Relaxed point defects in CaAl2O4 (P21/c)

Each is one defect in a periodic cell, named by the atoms that it adds and removes. Nearby atoms may have rearranged, and its site needn't be the most stable one. Unless it was free, the lattice is the bulk crystal's, which may come from another functional.

One O vacancy (Al32Ca16O63, charge +2), loosely relaxed in r2SCAN:
111
Lattice="7.9356 -8.6038 -0.1322 -7.9356 -8.6038 0.1322 -7.2129 0 -10.1151" pbc="T T T"
O -5.8 -8.046 -9.884
O -5.145 -13.621 -9.764
O -3.308 -9.422 -9.741
O -5.067 -5 -9.739
O -13.46 -8.005 -9.59
O -5.843 -10.844 -9.461
O -11.323 -9.932 -9.457
O -6.022 -2.232 -9.384
Al -4.941 -9.405 -9.096
Al -1.663 -9.325 -9.144
Al -9.724 -9.447 -8.942
Ca -7.259 -15.28 -8.781
Al -12.902 -9.514 -8.836
Al -9.076 -12.399 -8.725
Al -5.809 -12.403 -8.685
Ca -7.425 -6.707 -8.715
Al -9.123 -3.772 -8.742
Al -5.862 -3.826 -8.694
Ca -3.682 -6.628 -8.587
Ca -11.57 -6.546 -8.518
O -7.452 -12.921 -8.303
O -7.505 -4.344 -8.329
O -1.394 -10.763 -8.146
O -1.59 -7.888 -8.126
O -9.622 -7.957 -8
O -2.167 -4.944 -8.022
O -9.238 -10.816 -7.944
O -10.102 -4.916 -7.844
O -4.621 -9.021 -7.374
O -12.518 -9.124 -7.153
O -5.591 -15.06 -7.114
O -5.061 -12.22 -7.094
O -5.657 -6.478 -7.149
O -5.111 -3.66 -7.104
O 0.708 -8.737 -6.926
O -7.307 -8.768 -6.788
Ca -3.247 -2.237 -6.575
Ca 0.389 -11.051 -6.484
Ca -3.229 -10.71 -6.51
Al -0.869 -8.095 -6.522
Al 2.279 -8.075 -6.525
Al -8.896 -8.13 -6.401
Al -5.755 -8.082 -6.389
Al -1.895 -13.839 -6.265
Ca -7.544 -11.085 -6.271
Al -1.875 -5.272 -6.31
Al -5.063 -5.141 -6.165
Al -5.051 -13.699 -6.129
O -0.728 -6.5 -5.833
O -8.721 -6.532 -5.708
O -3.466 -5.747 -5.749
O -3.467 -14.266 -5.637
O -1.357 -12.335 -5.491
O -1.355 -3.788 -5.485
O -1.56 -9.243 -5.388
O -9.632 -9.301 -5.325
O 2.466 -7.973 -4.782
O -5.913 -13.364 -4.624
O -5.697 -7.897 -4.624
O -5.84 -4.859 -4.617
O -3.777 -11.426 -4.357
O 1.444 -10.725 -4.438
O -3.763 -2.905 -4.413
O -6.566 -10.632 -4.137
Al -2.174 -12.049 -3.953
Al -2.19 -3.528 -3.951
Ca 0.252 -5.926 -3.853
Al -5.372 -11.891 -3.793
Al 1.706 -9.16 -3.766
Ca -7.578 -6.01 -3.759
Al -5.345 -3.361 -3.823
Al -9.55 -9.241 -3.612
Al -1.407 -9.102 -3.646
Ca -3.987 -6.442 -3.568
Ca -3.981 -15.084 -3.533
Al -6.378 -9.026 -3.471
O -2.144 -13.553 -3.012
O -1.545 -10.724 -2.96
O 0.196 -8.392 -3.021
O -2.084 -5.015 -3.014
O -1.607 -2.198 -2.96
O 5.287 -8.208 -2.871
O -8.053 -8.459 -2.839
O -2.544 -8.073 -2.829
O 2.903 -12.303 -2.256
O -5.074 -12.274 -2.093
O 2.372 -9.299 -2.141
O 2.064 -6.41 -2.143
O -5.528 -9.22 -1.954
O -5.935 -6.43 -2.045
O 0.277 -12.916 -1.862
O 0.281 -4.315 -1.804
Al -1.363 -16.554 -1.554
Ca 4.314 -10.552 -1.6
Ca -3.585 -10.643 -1.461
Al 1.483 -7.916 -1.51
Al -1.348 -13.44 -1.447
Al 1.896 -13.441 -1.387
Al -1.354 -4.846 -1.403
Al 1.903 -4.836 -1.348
Ca 0.185 -2.07 -1.323
Ca -0.036 -10.704 -1.176
Al -2.231 -7.705 -1.135
Al -5.404 -7.745 -0.998
O -1.186 -15.041 -0.769
O -1.061 -6.46 -0.765
O -3.795 -7.207 -0.559
O 6.547 -9.21 -0.49
O -2.01 -12.234 -0.359
O -1.677 -9.204 -0.365
O -2.116 -3.665 -0.363

One Ca vacancy (Al32Ca15O64, charge -2), relaxed in r2SCAN:
111
Lattice="7.9356 -8.6038 -0.1322 -7.9356 -8.6038 0.1322 -7.2129 0 -10.1151" pbc="T T T"
O -5.041 -13.465 -9.785
O -5.525 -8.05 -9.755
O -5.063 -4.964 -9.774
O -13.363 -8.066 -9.64
O -3.393 -10.007 -9.543
O -6.075 -10.823 -9.406
O -11.335 -9.998 -9.448
O -6.078 -2.236 -9.396
Al -1.782 -9.46 -9.081
Al -4.976 -9.554 -8.975
Al -9.755 -9.43 -8.949
Al -12.92 -9.536 -8.846
Ca -7.326 -6.806 -8.801
Al -9.066 -12.385 -8.676
Al -5.89 -12.428 -8.67
Ca -3.598 -6.545 -8.664
Al -9.109 -3.831 -8.743
Al -5.908 -3.841 -8.73
Ca -11.696 -6.509 -8.606
O -7.509 -4.485 -8.422
O -7.486 -12.771 -8.08
O -1.231 -10.836 -8.118
O -1.885 -8.067 -8.04
O -9.663 -7.943 -8.005
O -2.232 -4.851 -7.964
O -9.274 -10.77 -7.933
O -10.135 -4.911 -7.827
O -4.712 -9.2 -7.274
O -4.7 -0.629 -7.265
O -5.612 -6.511 -7.159
O -5.43 -15.092 -7.096
O -5.036 -12.246 -7.116
O -5.218 -3.677 -7.104
O -7.329 -8.709 -6.767
O 0.635 -8.781 -6.749
Ca -3.203 -10.776 -6.582
Al -0.957 -8.11 -6.552
Al 2.215 -8.065 -6.552
Ca -3.252 -2.247 -6.574
Ca -7.496 -11.094 -6.359
Ca 0.472 -11.033 -6.441
Al -8.937 -8.114 -6.394
Al -5.729 -8.102 -6.385
Al -1.863 -13.814 -6.26
Al -1.885 -5.239 -6.282
Al -5.112 -5.157 -6.151
Al -5.008 -13.716 -6.142
O -0.835 -6.535 -5.802
O -8.733 -6.522 -5.688
O -3.49 -5.643 -5.691
O -3.411 -14.136 -5.55
O -1.29 -12.306 -5.509
O -1.754 -9.268 -5.466
O -1.326 -3.748 -5.497
O -9.743 -9.262 -5.347
O 2.481 -7.921 -4.789
O -5.462 -7.944 -4.664
O -5.88 -13.439 -4.623
O -5.926 -4.881 -4.611
O -3.741 -11.444 -4.406
O 1.513 -10.7 -4.375
O -3.752 -2.968 -4.43
O -6.447 -10.694 -4.285
Al -2.137 -12.023 -3.986
Al -2.141 -3.487 -3.963
Al -5.319 -11.948 -3.851
Ca 0.32 -6.168 -3.86
Al -1.495 -9.103 -3.755
Al -5.34 -3.395 -3.835
Al 1.698 -9.082 -3.743
Al -9.48 -9.144 -3.623
Al -6.265 -9.093 -3.618
Ca -7.748 -6.164 -3.552
Ca -3.97 -14.979 -3.527
Ca -3.999 -6.383 -3.543
O 0.094 -8.476 -3.353
O -7.881 -8.515 -3.249
O -2.081 -13.473 -3.011
O -1.594 -10.688 -2.963
O 5.321 -8.104 -2.989
O -2.035 -4.964 -3.009
O -1.613 -2.132 -2.975
O -2.544 -8.03 -2.866
O -5.003 -12.329 -2.154
O 1.994 -6.394 -2.151
O -4.984 -3.756 -2.155
O 2.428 -9.238 -2.128
O -5.499 -9.245 -2.034
O -5.954 -6.397 -2.04
O 0.307 -12.75 -1.804
O 0.298 -4.152 -1.731
Ca 4.355 -10.685 -1.567
Ca -3.558 -10.69 -1.454
Al -1.292 -13.391 -1.419
Al 1.88 -13.411 -1.377
Al -1.303 -4.795 -1.405
Al 1.89 -4.799 -1.382
Ca 0.098 -10.447 -1.314
Al 5.726 -7.695 -1.303
Ca 0.084 -1.799 -1.299
Al 2.522 -7.761 -1.168
Al -2.228 -7.668 -1.175
O -1.061 -15.044 -1.051
Al -5.43 -7.767 -1.058
O -1.101 -6.406 -0.753
O 4.135 -7.246 -0.696
O -3.812 -7.2 -0.642
O 6.201 -9.222 -0.532
O -1.69 -9.156 -0.363
O -2.145 -3.679 -0.356
O -2.04 -12.261 -0.305

One Ca vacancy (Al32Ca15O64, charge -1, atomic moments summing to 0.9 μB), relaxed in r2SCAN:
111
Lattice="7.9356 -8.6038 -0.1322 -7.9356 -8.6038 0.1322 -7.2129 0 -10.1151" pbc="T T T"
O -5.029 -13.469 -9.788
O -5.52 -8.042 -9.75
O -5.06 -4.958 -9.769
O -13.338 -8.051 -9.622
O -3.399 -10.014 -9.535
O -6.08 -10.814 -9.411
O -11.332 -9.985 -9.426
O -6.077 -2.226 -9.383
Al -1.785 -9.461 -9.079
Al -4.976 -9.541 -8.967
Al -9.738 -9.416 -8.957
Al -12.926 -9.532 -8.821
Ca -7.313 -6.792 -8.809
Al -9.098 -12.401 -8.705
Al -5.855 -12.408 -8.693
Ca -3.608 -6.554 -8.66
Al -9.102 -3.826 -8.745
Al -5.905 -3.836 -8.723
Ca -11.654 -6.505 -8.621
O -7.506 -4.479 -8.411
O -7.481 -12.745 -8.124
O -1.233 -10.835 -8.116
O -9.276 -10.79 -7.962
O -1.89 -8.068 -8.038
O -9.658 -7.943 -8.002
O -2.203 -4.882 -7.962
O -10.133 -4.91 -7.834
O -4.712 -9.193 -7.268
O -5.621 -6.508 -7.155
O -4.685 -0.609 -7.248
O -5.426 -15.082 -7.083
O -5.05 -12.236 -7.124
O -5.205 -3.669 -7.102
O 0.638 -8.77 -6.77
O -7.328 -8.718 -6.769
Ca -3.195 -10.764 -6.595
Al -0.959 -8.109 -6.554
Ca -3.255 -2.248 -6.552
Al 2.213 -8.075 -6.529
Ca 0.46 -11.034 -6.438
Al -8.932 -8.118 -6.392
Al -5.731 -8.097 -6.379
Al -1.855 -13.821 -6.274
Ca -7.515 -11.069 -6.316
Al -1.888 -5.25 -6.269
Al -5.115 -5.154 -6.151
Al -5.032 -13.679 -6.131
O -0.825 -6.538 -5.795
O -8.744 -6.53 -5.683
O -3.494 -5.647 -5.694
O -3.433 -14.162 -5.591
O -1.301 -12.319 -5.516
O -1.738 -9.28 -5.469
O -1.333 -3.747 -5.502
O -9.717 -9.286 -5.349
O 2.475 -7.912 -4.781
O -5.474 -7.937 -4.657
O -5.902 -13.434 -4.621
O -5.932 -4.875 -4.613
O -3.75 -11.501 -4.443
O 1.51 -10.693 -4.378
O -3.753 -2.966 -4.424
O -6.443 -10.687 -4.276
Al -2.136 -12.029 -3.991
Al -2.142 -3.488 -3.96
Al -5.33 -11.95 -3.84
Al -1.498 -9.106 -3.758
Ca 0.296 -6.167 -3.824
Al -5.344 -3.391 -3.837
Al 1.697 -9.08 -3.735
Al -9.476 -9.148 -3.62
Al -6.264 -9.087 -3.604
Ca -7.734 -6.174 -3.565
Ca -3.977 -14.98 -3.512
Ca -3.999 -6.378 -3.547
O 0.09 -8.488 -3.335
O -7.882 -8.516 -3.239
O -2.078 -13.488 -3.028
O -1.614 -10.693 -2.968
O 5.321 -8.1 -2.995
O -2.026 -4.969 -3.014
O -1.613 -2.134 -2.972
O -2.55 -8.032 -2.875
O -4.996 -12.33 -2.152
O 1.998 -6.394 -2.151
O -4.993 -3.751 -2.156
O 2.426 -9.239 -2.122
O -5.498 -9.245 -2.019
O -5.951 -6.396 -2.036
O 0.302 -12.743 -1.789
O 0.303 -4.156 -1.735
Ca 4.352 -10.692 -1.564
Ca -3.56 -10.686 -1.452
Al -1.298 -13.392 -1.435
Al 1.878 -13.409 -1.381
Al -1.3 -4.794 -1.407
Al 1.896 -4.8 -1.377
Ca 0.111 -10.432 -1.346
Al 5.721 -7.706 -1.304
Ca 0.074 -1.813 -1.296
Al 2.523 -7.76 -1.166
Al -2.22 -7.669 -1.187
O -1.059 -15.051 -1.061
Al -5.421 -7.761 -1.059
O -1.095 -6.408 -0.76
O 4.136 -7.244 -0.699
O -3.802 -7.208 -0.637
O 6.197 -9.225 -0.53
O -1.687 -9.162 -0.374
O -2.138 -3.677 -0.357
O -2.073 -12.282 -0.323

One Al vacancy (Al31Ca16O64, charge -3), loosely relaxed in r2SCAN:
111
Lattice="7.9356 -8.6038 -0.1322 -7.9356 -8.6038 0.1322 -7.2129 0 -10.1151" pbc="T T T"
O -5.065 -13.613 -9.756
O -5.19 -4.957 -9.765
O -3.401 -9.815 -9.675
O -13.433 -8.052 -9.571
O -5.611 -7.991 -9.526
O -6.006 -10.843 -9.375
O -11.306 -9.996 -9.384
O -6.09 -2.169 -9.321
Al -1.804 -9.418 -9.123
Ca -3.713 -6.597 -9.113
Al -4.976 -9.471 -8.972
Al -9.683 -9.47 -8.934
Ca -7.194 -6.7 -8.862
Ca -7.293 -15.409 -8.783
Al -12.88 -9.537 -8.784
Al -9.088 -12.439 -8.728
Al -5.864 -12.447 -8.716
Al -9.19 -3.815 -8.724
Al -5.926 -3.8 -8.713
Ca -11.572 -6.578 -8.521
O -7.481 -13.063 -8.364
O -7.558 -4.328 -8.315
O -1.729 -7.951 -8.164
O -1.394 -10.807 -8.119
O -9.157 -10.837 -7.962
O -9.619 -8 -7.97
O -2.24 -4.903 -8.009
O -2.248 -13.52 -7.922
O -4.633 -9.237 -7.222
O -5.574 -15.117 -7.119
O -5.109 -12.308 -7.123
O -12.56 -9.146 -7.102
O -5.17 -3.643 -7.124
O 0.622 -8.679 -6.982
O -5.652 -6.457 -7.045
Ca 0.413 -11.121 -6.612
O -7.259 -8.77 -6.644
Al -1.002 -8.122 -6.568
Ca -3.247 -10.851 -6.512
Al 2.215 -8.108 -6.477
Ca -3.25 -2.244 -6.501
Al -8.864 -8.138 -6.372
Al -5.655 -8.087 -6.367
Ca -7.45 -11.109 -6.274
Al -1.945 -5.238 -6.31
Al -1.939 -13.866 -6.214
Al -5.079 -13.76 -6.102
Al -5.114 -5.084 -6.093
O -0.841 -6.523 -5.901
O -8.746 -6.53 -5.698
O -3.496 -5.535 -5.587
O -1.359 -3.727 -5.55
O -3.499 -14.257 -5.545
O -1.364 -12.338 -5.513
O -1.767 -9.258 -5.472
O -9.687 -9.294 -5.341
O 1.529 -10.665 -4.836
O -6.052 -13.342 -4.708
O 2.379 -7.93 -4.745
O -5.393 -7.91 -4.624
O -5.923 -4.738 -4.553
O -3.76 -11.576 -4.367
O -6.412 -10.646 -4.252
O -3.714 -2.851 -4.329
Al -2.11 -3.47 -3.968
Al -2.135 -12.096 -3.942
Ca 0.301 -6.255 -3.85
Al -5.373 -11.977 -3.812
Al 1.633 -9.231 -3.828
Al -1.547 -9.127 -3.733
Ca -7.644 -6.099 -3.678
Al -5.365 -3.155 -3.701
Al -9.418 -9.154 -3.618
Al -6.229 -9.042 -3.596
Ca -4.025 -6.18 -3.445
O 0.073 -8.606 -3.328
O -7.848 -8.447 -3.272
Ca -4.096 -15.083 -3.135
O -1.908 -13.564 -3.011
O -1.648 -10.718 -2.957
O -1.95 -4.945 -3.023
O -1.492 -2.145 -2.982
O 5.378 -8.182 -2.936
O -2.56 -7.996 -2.855
O 2.302 -10.185 -2.519
O 1.828 -6.266 -2.331
O -4.785 -4.037 -2.193
O -5.077 -12.283 -2.106
O -5.549 -9.265 -1.961
O -5.998 -6.461 -2.007
O 0.393 -12.697 -1.743
Ca 4.352 -10.652 -1.648
O 0.242 -4.036 -1.544
Al 1.941 -13.457 -1.379
Al -1.207 -13.408 -1.391
Ca -3.56 -10.737 -1.418
Al 1.807 -4.841 -1.396
Al -1.337 -4.744 -1.375
Ca 0.205 -10.338 -1.314
Al 5.831 -7.59 -1.321
Ca 0.156 -1.781 -1.31
Al -2.247 -7.669 -1.151
Al -5.448 -7.786 -1.018
O 4.446 -6.65 -0.956
O -0.802 -15.036 -0.847
O -1.209 -6.352 -0.698
O -3.842 -7.271 -0.555
O 6.329 -9.094 -0.473
O -1.705 -9.171 -0.377
O -2.065 -12.285 -0.347
O -2.25 -3.672 -0.323

One Al vacancy (Al31Ca16O64, charge -2, atomic moments summing to 0.9 μB), loosely relaxed in r2SCAN:
111
Lattice="7.9356 -8.6038 -0.1322 -7.9356 -8.6038 0.1322 -7.2129 0 -10.1151" pbc="T T T"
O -5.083 -13.601 -9.741
O -3.41 -9.8 -9.676
O -5.106 -4.924 -9.75
O -13.469 -8.047 -9.571
O -5.615 -7.966 -9.514
O -6.015 -10.826 -9.367
O -11.332 -9.964 -9.405
O -6.103 -2.183 -9.32
Al -1.811 -9.417 -9.116
Al -4.987 -9.455 -8.97
Al -9.711 -9.468 -8.934
Ca -3.782 -6.6 -8.925
Ca -7.316 -15.388 -8.759
Al -12.905 -9.532 -8.787
Ca -7.256 -6.75 -8.808
Al -9.118 -12.437 -8.724
Al -5.887 -12.431 -8.71
Al -9.144 -3.811 -8.746
Al -5.899 -3.807 -8.696
Ca -11.585 -6.574 -8.531
O -7.503 -13.041 -8.363
O -7.529 -4.354 -8.314
O -1.736 -7.945 -8.156
O -1.377 -10.809 -8.137
O -9.204 -10.836 -7.953
O -9.623 -7.989 -7.981
O -2.23 -4.933 -7.988
O -10.166 -4.907 -7.839
O -4.623 -9.212 -7.223
O -5.595 -15.105 -7.12
O -5.151 -12.284 -7.102
O -12.568 -9.14 -7.107
O -5.605 -6.451 -7.054
O -5.148 -3.639 -7.109
O 0.618 -8.67 -6.996
O -7.266 -8.742 -6.673
Ca 0.423 -11.106 -6.614
Al -0.996 -8.113 -6.555
Ca -3.242 -10.837 -6.527
Al 2.206 -8.101 -6.487
Ca -3.267 -2.232 -6.483
Al -8.878 -8.132 -6.379
Al -5.657 -8.08 -6.36
Al -1.912 -13.848 -6.266
Ca -7.475 -11.074 -6.299
Al -1.922 -5.24 -6.28
Al -5.081 -13.75 -6.12
Al -5.09 -5.077 -6.078
O -0.812 -6.523 -5.853
O -8.736 -6.518 -5.726
O -3.481 -14.263 -5.626
O -3.478 -5.545 -5.565
O -1.35 -12.335 -5.532
O -1.748 -9.264 -5.471
O -1.345 -3.721 -5.538
O -9.695 -9.282 -5.339
O 1.548 -10.659 -4.837
O 2.387 -7.919 -4.751
O -5.952 -13.415 -4.63
O -5.44 -7.899 -4.613
O -5.917 -4.739 -4.55
O -3.744 -11.565 -4.393
O -6.418 -10.663 -4.256
O -3.709 -2.861 -4.311
Al -2.119 -12.079 -3.964
Al -2.105 -3.482 -3.959
Al -5.345 -11.966 -3.809
Al 1.653 -9.231 -3.824
Ca 0.37 -6.268 -3.792
Al -1.524 -9.124 -3.733
Ca -7.62 -6.104 -3.721
Al -5.363 -3.163 -3.696
Al -9.442 -9.157 -3.613
Al -6.261 -9.053 -3.59
Ca -4.023 -15.025 -3.397
Ca -4.026 -6.192 -3.421
O 0.096 -8.586 -3.318
O -7.879 -8.448 -3.259
O -1.936 -13.559 -3.026
O -1.614 -10.721 -2.963
O 5.324 -8.157 -2.966
O -1.941 -4.964 -3.025
O -1.507 -2.144 -2.972
O -2.559 -8.017 -2.853
O 2.304 -10.197 -2.515
O 2.059 -6.351 -2.25
O -4.802 -4.061 -2.183
O -5.017 -12.283 -2.11
O -5.576 -9.276 -1.96
O -6.062 -6.47 -1.983
O 0.368 -12.708 -1.724
O 0.325 -4.162 -1.652
Ca 4.336 -10.722 -1.627
Al 1.917 -13.465 -1.364
Al -1.246 -13.358 -1.403
Ca -3.553 -10.685 -1.432
Al 1.929 -4.855 -1.372
Al -1.285 -4.785 -1.396
Ca 0.209 -10.325 -1.305
Al 5.757 -7.635 -1.35
Ca 0.133 -1.857 -1.306
Al -2.258 -7.676 -1.15
Al -5.475 -7.797 -1.015
O 4.338 -6.625 -0.966
O -1.029 -14.989 -0.765
O -1.19 -6.381 -0.699
O -3.862 -7.254 -0.585
O 6.279 -9.1 -0.498
O -1.721 -9.178 -0.374
O -2.135 -3.652 -0.356
O -2.12 -12.272 -0.343

One interstitial O atom (Al32Ca16O65, charge -2), loosely relaxed in r2SCAN:
113
Lattice="7.9356 -8.6038 -0.1322 -7.9356 -8.6038 0.1322 -7.2129 0 -10.1151" pbc="T T T"
O -5.041 -13.513 -9.79
O -5.568 -8.05 -9.764
O -9.207 -5.487 -9.666
O -5.249 -5.013 -9.728
O -3.412 -9.904 -9.617
O -13.404 -8.006 -9.631
O -11.282 -9.92 -9.46
O -6.082 -10.824 -9.392
O -5.99 -2.205 -9.39
Al -1.8 -9.431 -9.089
Al -9.664 -9.462 -8.983
Al -4.99 -9.529 -8.98
Ca -7.325 -6.594 -8.985
Al -12.856 -9.496 -8.852
Ca -7.254 -15.423 -8.809
Ca -11.195 -6.294 -8.831
Al -9.127 -3.853 -8.793
Al -9.119 -12.431 -8.716
Al -5.91 -12.433 -8.716
Ca -3.655 -6.536 -8.644
Al -5.891 -3.775 -8.64
O -7.515 -13.077 -8.431
O -1.297 -10.776 -8.114
O -1.755 -7.951 -8.102
O -7.492 -4.221 -8.095
O -9.189 -10.827 -7.957
O -9.576 -7.982 -8.04
O -2.188 -4.907 -7.91
O -2.419 -13.107 -7.737
O -4.654 -9.195 -7.286
O -4.651 -0.613 -7.273
O -5.637 -6.526 -7.156
O -5.584 -15.092 -7.15
O -5.277 -12.257 -7.067
O -5.005 -3.711 -7.12
O 0.659 -8.665 -6.965
O -7.302 -8.813 -6.653
Ca -3.222 -10.954 -6.641
Ca 0.318 -11.053 -6.468
Al -0.961 -8.142 -6.533
Al 2.271 -8.088 -6.543
Ca -3.219 -2.222 -6.536
Al -8.896 -8.125 -6.416
Al -5.714 -8.126 -6.387
Ca -7.484 -11.126 -6.271
Al -1.937 -13.791 -6.207
Al -1.902 -5.28 -6.207
Al -5.085 -5.181 -6.157
Al -5.108 -13.757 -6.128
O -8.764 -6.5 -5.786
O -0.849 -6.586 -5.743
O -3.496 -5.72 -5.654
O -3.503 -14.223 -5.57
O -1.659 -9.422 -5.549
O -9.774 -9.214 -5.357
O -1.341 -3.788 -5.422
O -1.251 -12.412 -5.339
O 2.53 -7.986 -4.813
O -5.442 -7.955 -4.666
O -5.947 -13.473 -4.59
O -5.902 -4.867 -4.627
O -3.777 -11.553 -4.391
O 1.506 -10.7 -4.45
O -3.75 -2.912 -4.397
O -6.468 -10.693 -4.255
Al -2.188 -12.111 -3.9
Al -2.16 -3.46 -3.884
Al -5.342 -3.37 -3.863
Al -5.382 -11.985 -3.816
Al -1.501 -9.232 -3.822
Al 1.697 -9.104 -3.773
Ca -7.717 -6.072 -3.728
Al -9.477 -9.058 -3.638
Al -6.306 -9.071 -3.621
Ca -4.062 -14.993 -3.517
Ca -4.013 -6.43 -3.511
Ca 0.066 -6.202 -3.534
O 0.072 -8.584 -3.407
O -7.892 -8.369 -3.369
O -2.613 -8.181 -3.009
O -1.604 -2.041 -3.013
O -2.123 -13.578 -2.932
O -1.619 -10.764 -2.938
O 5.352 -8.02 -2.948
O -2.238 -4.869 -2.843
O 2.844 -12.267 -2.278
O 1.993 -6.386 -2.152
O -5.087 -12.308 -2.104
O 2.411 -9.218 -2.15
O -5.561 -9.217 -2.03
O -6.027 -6.363 -2.025
O 0.234 -12.733 -1.706
O 0.195 -4.239 -1.701
Ca 4.358 -10.636 -1.627
Ca -3.626 -10.634 -1.479
Al -1.364 -13.358 -1.352
Al 1.834 -13.373 -1.387
Ca 0.137 -10.393 -1.365
O -0.844 -6.637 -1.387
Al 1.806 -4.807 -1.358
Al -2.171 -7.747 -1.349
Al 5.681 -7.616 -1.263
Al 2.485 -7.753 -1.167
Al -1.441 -4.878 -1.191
Ca -0.106 -1.984 -1.184
Al -5.452 -7.746 -1.085
O -3.783 -7.253 -0.827
O -1.15 -14.952 -0.689
O 4.084 -7.199 -0.684
O 6.287 -9.045 -0.451
O -1.67 -9.189 -0.427
O -1.933 -3.229 -0.409
O -2.229 -12.255 -0.311

One interstitial O atom (Al32Ca16O65, charge -1, atomic moments summing to 0.9 μB), loosely relaxed in r2SCAN:
113
Lattice="7.9356 -8.6038 -0.1322 -7.9356 -8.6038 0.1322 -7.2129 0 -10.1151" pbc="T T T"
O -5.051 -13.529 -9.789
O -9.209 -5.616 -9.78
O -5.557 -8.04 -9.745
O -5.238 -5.015 -9.736
O -3.407 -9.906 -9.599
O -13.425 -8.019 -9.62
O -6.08 -10.819 -9.387
O -11.3 -9.953 -9.442
O -6.024 -2.211 -9.389
Al -1.798 -9.42 -9.082
Al -9.685 -9.473 -8.968
Al -4.987 -9.528 -8.966
Ca -7.281 -6.629 -8.881
Ca -7.267 -15.409 -8.809
Al -12.875 -9.513 -8.843
Ca -11.329 -6.399 -8.772
Al -9.085 -3.792 -8.776
Al -9.114 -12.431 -8.722
Al -5.904 -12.43 -8.721
Al -5.884 -3.783 -8.653
Ca -3.649 -6.535 -8.649
O -7.51 -13.068 -8.412
O -1.291 -10.768 -8.096
O -1.742 -7.941 -8.105
O -7.49 -4.268 -8.144
O -9.189 -10.831 -7.954
O -9.608 -7.99 -8.026
O -2.337 -13.234 -7.864
O -2.198 -4.899 -7.921
O -4.649 -9.187 -7.272
O -4.656 -0.613 -7.269
O -5.556 -15.098 -7.17
O -5.236 -12.254 -7.086
O -5.621 -6.518 -7.138
O -5.032 -3.698 -7.117
O 0.66 -8.662 -6.955
O -7.299 -8.786 -6.684
Ca -3.223 -10.912 -6.606
Ca 0.35 -11.03 -6.451
Al -0.955 -8.122 -6.532
Al 2.273 -8.085 -6.538
Ca -3.221 -2.225 -6.544
Al -8.902 -8.126 -6.411
Al -5.709 -8.119 -6.372
Al -1.915 -13.799 -6.251
Ca -7.489 -11.111 -6.29
Al -1.903 -5.263 -6.221
Al -5.097 -13.752 -6.149
Al -5.08 -5.163 -6.146
O -0.825 -6.556 -5.768
O -8.746 -6.499 -5.787
O -3.486 -14.208 -5.613
O -3.489 -5.702 -5.645
O -1.665 -9.376 -5.527
O -1.299 -12.365 -5.422
O -9.761 -9.229 -5.353
O -1.333 -3.783 -5.423
O 2.515 -7.961 -4.805
O -5.939 -13.479 -4.608
O -5.455 -7.956 -4.647
O -5.917 -4.854 -4.625
O -3.775 -11.54 -4.389
O 1.488 -10.681 -4.417
O -3.762 -2.919 -4.405
O -6.474 -10.704 -4.264
Al -2.171 -12.086 -3.928
Al -2.171 -3.461 -3.898
Al -5.354 -3.36 -3.852
Al -5.376 -11.986 -3.827
Al -1.494 -9.182 -3.8
Al 1.688 -9.078 -3.752
Ca -7.706 -6.105 -3.718
Al -9.489 -9.075 -3.631
Al -6.314 -9.089 -3.616
Ca 0.136 -6.136 -3.645
Ca -4.043 -14.976 -3.528
Ca -4.025 -6.414 -3.512
O 0.073 -8.509 -3.382
O -7.902 -8.402 -3.337
O -2.089 -13.562 -2.97
O -1.611 -10.736 -2.956
O -2.585 -8.115 -2.974
O 5.337 -8.028 -2.955
O -1.626 -2.057 -2.993
O -2.202 -4.891 -2.867
O 2.872 -12.289 -2.275
O 1.964 -6.399 -2.156
O -5.076 -12.336 -2.121
O 2.402 -9.222 -2.132
O -5.595 -9.254 -2.012
O -6.029 -6.378 -2.026
O 0.249 -12.735 -1.717
O 0.207 -4.233 -1.732
Ca 4.339 -10.615 -1.62
Ca -3.626 -10.672 -1.462
Al -1.35 -13.363 -1.373
Al 1.843 -13.385 -1.389
Al 1.813 -4.817 -1.364
Ca 0.125 -10.41 -1.349
Al -2.223 -7.76 -1.287
Al 5.677 -7.622 -1.271
Al 2.481 -7.751 -1.16
O -0.881 -6.615 -1.189
Al -1.426 -4.804 -1.245
Ca -0.07 -1.942 -1.217
Al -5.488 -7.771 -1.084
O -3.829 -7.289 -0.781
O -1.145 -14.961 -0.712
O 4.082 -7.192 -0.694
O 6.273 -9.064 -0.462
O -1.692 -9.205 -0.414
O -1.943 -3.274 -0.384
O -2.208 -12.26 -0.322
